Relaxed crystal structures

Pb4TiO10 (P-1), relaxed in r2SCAN:
{"group": "P-1", "cell": {"a": 4.925, "b": 5.884, "c": 13.924, "alpha": 80.14, "beta": 89.97, "gamma": 89.95}, "sites": [["Ti", "2i", 0.0018, 0.3966, 0.8032], ["Pb", "1a", 0, 0, 0], ["Pb", "1e", 0.5, 0.5, 0], ["Pb", "2i", 0.001, 0.7956, 0.603], ["Pb", "2i", 0.4937, 0.3055, 0.6064], ["Pb", "2i", 0.4984, 0.1032, 0.1992], ["O", "2i", 0.1796, 0.3326, 0.9301], ["O", "2i", 0.1846, 0.5322, 0.3256], ["O", "2i", 0.1834, 0.6895, 0.7485], ["O", "2i", 0.1845, 0.8944, 0.1454], ["O", "2i", 0.1752, 0.1282, 0.543], ["O", "2i", 0.2831, 0.2175, 0.7453], ["O", "2i", 0.2838, 0.4185, 0.1377], ["O", "2i", 0.3161, 0.6245, 0.5388], ["O", "2i", 0.3321, 0.0316, 0.3424], ["O", "2i", 0.3266, 0.8319, 0.944]]}

ZrSn4O10 (P-1), relaxed in r2SCAN:
{"group": "P-1", "cell": {"a": 4.785, "b": 5.762, "c": 13.585, "alpha": 79.17, "beta": 90.15, "gamma": 90.17}, "sites": [["Zr", "2i", 0.0009, 0.4003, 0.7994], ["Sn", "1a", 0, 0, 0], ["Sn", "1e", 0.5, 0.5, 0], ["Sn", "2i", 0.0009, 0.8008, 0.5991], ["Sn", "2i", 0.5038, 0.2981, 0.5988], ["Sn", "2i", 0.5, 0.0998, 0.2001], ["O", "2i", 0.1964, 0.315, 0.94], ["O", "2i", 0.1939, 0.5148, 0.3411], ["O", "2i", 0.1955, 0.7211, 0.7375], ["O", "2i", 0.1956, 0.9196, 0.1382], ["O", "2i", 0.1958, 0.1157, 0.5386], ["O", "2i", 0.3136, 0.2169, 0.7377], ["O", "2i", 0.3129, 0.4168, 0.1391], ["O", "2i", 0.3057, 0.6152, 0.5396], ["O", "2i", 0.3003, 0.0165, 0.3387], ["O", "2i", 0.3001, 0.8155, 0.9384]]}

TiGe4O10 (P-1), relaxed in r2SCAN:
{"group": "P-1", "cell": {"a": 4.448, "b": 5.304, "c": 12.428, "alpha": 77.4, "beta": 90.15, "gamma": 90.16}, "sites": [["Ti", "2i", 0.0005, 0.4003, 0.799], ["Ge", "1a", 0, 0, 0], ["Ge", "1e", 0.5, 0.5, 0], ["Ge", "2i", 0.0007, 0.8019, 0.5989], ["Ge", "2i", 0.5038, 0.2974, 0.5981], ["Ge", "2i", 0.5003, 0.0994, 0.2003], ["O", "2i", 0.1979, 0.3137, 0.9414], ["O", "2i", 0.1947, 0.5129, 0.343], ["O", "2i", 0.1969, 0.725, 0.7363], ["O", "2i", 0.1974, 0.9226, 0.1376], ["O", "2i", 0.195, 0.1157, 0.5384], ["O", "2i", 0.3169, 0.2157, 0.7367], ["O", "2i", 0.3166, 0.4149, 0.1388], ["O", "2i", 0.3062, 0.6156, 0.5395], ["O", "2i", 0.3, 0.0167, 0.3392], ["O", "2i", 0.2987, 0.8161, 0.9385]]}
